Relaxed structures: I-42d MgGeAs2(001) on Cmc21 Sr2Nb2O7(010)

2 cells of MgGeAs2(001) on 3 of Sr2Nb2O7(010), with [010] along [001]; the film is strained by −0.1% and −3.9% in the plane and +2.7% along its normal. The learned potential PET-MAD placed the film on the substrate, for up to three pairs of terminations. DFT then relaxed up to 6 Å on each side of the interface, with the rest of the substrate held and the rest of the film rigid, and the same atoms of each slab alone.

The interface (32 As, 16 Ge, 16 Mg, 24 Nb, 84 O and 24 Sr atoms), relaxed in r2SCAN+rVV10:
196
Lattice="0 5.7132 0 -11.8827 0 0 0 0 64" pbc="T T F"
O -11.88 1.044 7.714
O -7.919 1.044 7.714
O -3.958 1.044 7.714
O -11.88 3.892 8.091
O -7.919 3.892 8.091
O -3.958 3.892 8.091
Sr -9.9 2.408 8.403
Sr -5.94 2.408 8.403
Sr -1.979 2.408 8.403
Nb -11.878 5.456 8.985
Nb -7.917 5.456 8.985
Nb -3.956 5.456 8.985
O -9.9 5.666 9.367
O -5.94 5.666 9.367
O -1.979 5.666 9.367
O -11.881 1.749 10.394
O -7.92 1.749 10.394
O -3.959 1.749 10.394
O -11.881 4.607 10.939
O -7.92 4.607 10.939
O -3.959 4.607 10.939
Nb -11.871 2.877 11.85
Nb -7.91 2.877 11.85
Nb -3.949 2.877 11.85
Sr -9.897 0.021 12.001
Sr -5.936 0.021 12.001
Sr -1.975 0.021 12.001
O -9.901 2.993 12.084
O -5.94 2.993 12.084
O -1.979 2.993 12.084
O -7.922 1.424 13.191
O -3.961 1.424 13.191
O 0 1.424 13.191
O -7.922 4.28 13.607
O -3.961 4.28 13.607
O 0 4.28 13.607
O -9.902 0.142 14.702
O -5.941 0.142 14.702
O -1.98 0.142 14.702
Sr -9.902 2.875 14.776
Sr -5.941 2.875 14.776
Sr -1.98 2.875 14.776
Nb -7.922 0.006 14.953
Nb -3.961 0.006 14.953
Nb 0 0.006 14.953
O -7.922 1.74 15.871
O -3.961 1.74 15.871
O 0 1.74 15.871
O -7.922 4.558 16.373
O -3.961 4.558 16.373
O 0 4.558 16.373
O -9.902 2.883 17.426
O -5.941 2.883 17.426
O -1.98 2.883 17.426
Nb -7.922 2.689 17.728
Nb -3.961 2.689 17.728
Nb 0 2.689 17.728
O -7.922 1.18 18.74
O -3.961 1.18 18.74
O 0 1.18 18.74
Sr -9.902 5.352 18.896
Sr -5.941 5.352 18.896
Sr -1.98 5.352 18.896
O -7.922 3.9 19.141
O -3.961 3.9 19.141
O 0 3.9 19.141
O -9.902 1.043 20.982
O -5.941 1.043 20.982
O -1.98 1.043 20.982
Sr -7.922 2.495 21.227
Sr -3.961 2.495 21.227
Sr 0 2.495 21.227
O -9.902 4.036 21.384
O -5.941 4.036 21.384
O -1.98 4.036 21.384
Nb -9.902 5.546 22.395
Nb -5.941 5.546 22.395
Nb -1.98 5.546 22.395
O -7.922 0.026 22.698
O -3.961 0.026 22.698
O 0 0.026 22.698
O -9.902 1.701 23.75
O -5.941 1.701 23.75
O -1.98 1.701 23.75
O -9.902 4.597 24.253
O -5.941 4.597 24.253
O -1.98 4.597 24.253
Nb -9.902 2.863 25.171
Nb -5.941 2.863 25.171
Nb -1.98 2.863 25.171
Sr -7.922 0.018 25.347
Sr -3.961 0.018 25.347
Sr 0 0.018 25.347
O -7.922 2.998 25.422
O -3.961 2.998 25.422
O 0 2.998 25.422
O -9.902 1.424 26.517
O -5.941 1.424 26.517
O -1.98 1.424 26.517
O -9.902 4.28 26.933
O -5.941 4.28 26.933
O -1.98 4.28 26.933
O -7.919 0.163 28.008
O -3.978 0.2 28.028
O -11.877 0.062 28.075
Sr -7.944 2.897 28.124
Sr -3.953 2.889 28.124
Sr 0 2.891 28.076
Nb -5.947 0.04 28.248
Nb -9.894 0.004 28.289
Nb -1.979 0.026 28.263
O -9.923 1.761 29.183
O -5.986 1.767 29.187
O -1.935 1.755 29.159
O -9.729 4.575 29.721
O -5.922 4.599 29.719
O -2.195 4.551 29.656
O -3.969 2.651 30.739
O -11.868 3.131 30.737
O -7.963 2.839 30.852
Nb -10.001 2.614 31.085
Nb -5.957 2.64 31.103
Nb -1.953 2.692 31.074
Sr -3.896 5.477 31.448
Sr -8 5.284 31.727
O -10.155 0.978 31.797
O -6.052 1.047 31.889
O -1.705 1.099 31.872
O -2.124 3.941 32.398
O -5.804 3.913 32.505
O -9.932 3.631 32.713
Sr -0.071 5.192 32.688
As -4.066 1.454 34.083
Mg -5.049 3.907 34.398
As -8.557 0.553 34.584
Mg -9.713 2.914 34.573
Ge -6.24 0.456 35.412
Ge -2.261 0.983 35.47
As -0.319 2.296 36.042
As -3.08 4.733 36.392
As -9.313 4.761 36.362
As -5.892 2.562 36.522
Mg -10.703 0.803 37.646
Mg -4.546 0.72 37.836
Ge -7.637 3.621 37.817
Ge -1.571 3.569 37.844
As -9.122 2.241 39.173
As -6.125 4.931 39.245
As -0.146 4.937 39.233
As -3.062 2.261 39.272
Ge -10.557 3.592 40.639
Ge -4.616 3.592 40.639
Mg -7.582 0.734 40.662
Mg -1.641 0.734 40.662
As -5.947 2.159 42.071
As -0.005 2.159 42.071
As -9.216 5.016 42.067
As -3.275 5.016 42.067
Ge -10.553 0.727 43.5
Ge -4.612 0.727 43.5
Mg -7.583 3.59 43.476
Mg -1.642 3.59 43.476
As -9.071 2.043 44.911
As -3.129 2.043 44.911
As -6.101 5.138 44.915
As -0.159 5.138 44.915
Ge -7.586 0.736 46.327
Ge -1.645 0.736 46.327
Mg -10.553 3.591 46.349
Mg -4.612 3.591 46.349
As -6.245 2.16 47.754
As -0.304 2.16 47.754
As -8.917 5.016 47.758
As -2.976 5.016 47.758
Mg -10.554 0.733 49.163
Mg -4.612 0.733 49.163
Ge -7.582 3.584 49.187
Ge -1.641 3.584 49.187
As -9.072 2.281 50.602
As -3.13 2.281 50.602
As -6.1 4.9 50.598
As -0.159 4.9 50.598
Ge -10.52 3.602 51.974
Ge -4.578 3.602 51.974
Mg -7.662 0.69 52.085
Mg -1.721 0.69 52.085
As -5.963 2.206 53.368
As -0.022 2.206 53.368
As -9.188 4.875 53.604
As -3.246 4.875 53.604
Ge -11.015 0.386 54.62
Ge -5.073 0.386 54.62
Mg -7.278 3.626 55.1
Mg -1.337 3.626 55.1
As -6.587 0.103 56.298
As -0.645 0.103 56.298

The strained slab of I-42d MgGeAs2(001) alone (32 As, 16 Ge and 16 Mg atoms), relaxed in r2SCAN+rVV10:
64
Lattice="0 5.7132 0 -11.8827 0 0 0 0 35.84" pbc="T T F"
As -4.118 1.686 6.663
As -8.597 0.396 7.094
Ge -6.252 0.467 7.923
Mg -4.832 3.91 7.883
Mg -9.755 2.599 7.978
Ge -2.465 1.147 8.233
As -0.438 2.273 8.997
As -9.238 4.852 9.162
As -3.076 4.958 9.445
As -6.057 2.337 9.478
Mg -10.786 0.711 10.562
Ge -7.708 3.599 10.688
Ge -1.589 3.597 10.747
Mg -4.654 0.743 10.886
As -9.215 2.243 12.056
As -3.104 2.321 12.189
As -6.225 4.878 12.168
As -0.202 4.937 12.179
Mg -7.647 0.742 13.577
Mg -1.705 0.742 13.577
Ge -10.621 3.6 13.554
Ge -4.68 3.6 13.554
As -6.011 2.167 14.985
As -0.07 2.167 14.985
As -9.28 5.024 14.982
As -3.339 5.024 14.982
Ge -10.617 0.735 16.415
Ge -4.676 0.735 16.415
Mg -7.647 3.597 16.39
Mg -1.706 3.597 16.39
As -9.135 2.051 17.825
As -3.194 2.051 17.825
As -6.165 5.146 17.829
As -0.224 5.146 17.829
Ge -7.651 0.743 19.241
Ge -1.71 0.743 19.241
Mg -10.617 3.599 19.264
Mg -4.676 3.599 19.264
As -6.31 2.167 20.669
As -0.368 2.167 20.669
As -8.982 5.024 20.672
As -3.04 5.024 20.672
Mg -10.618 0.741 22.077
Mg -4.677 0.741 22.077
Ge -7.647 3.592 22.101
Ge -1.705 3.592 22.101
As -9.136 2.289 23.516
As -3.194 2.289 23.516
As -6.164 4.908 23.512
As -0.223 4.908 23.512
Ge -10.584 3.61 24.889
Ge -4.642 3.61 24.889
Mg -7.726 0.698 25
Mg -1.785 0.698 25
As -6.027 2.214 26.283
As -0.086 2.214 26.283
As -9.252 4.883 26.518
As -3.311 4.883 26.518
Ge -11.079 0.394 27.535
Ge -5.138 0.394 27.535
Mg -7.342 3.633 28.014
Mg -1.401 3.633 28.014
As -6.651 0.11 29.213
As -0.709 0.11 29.213
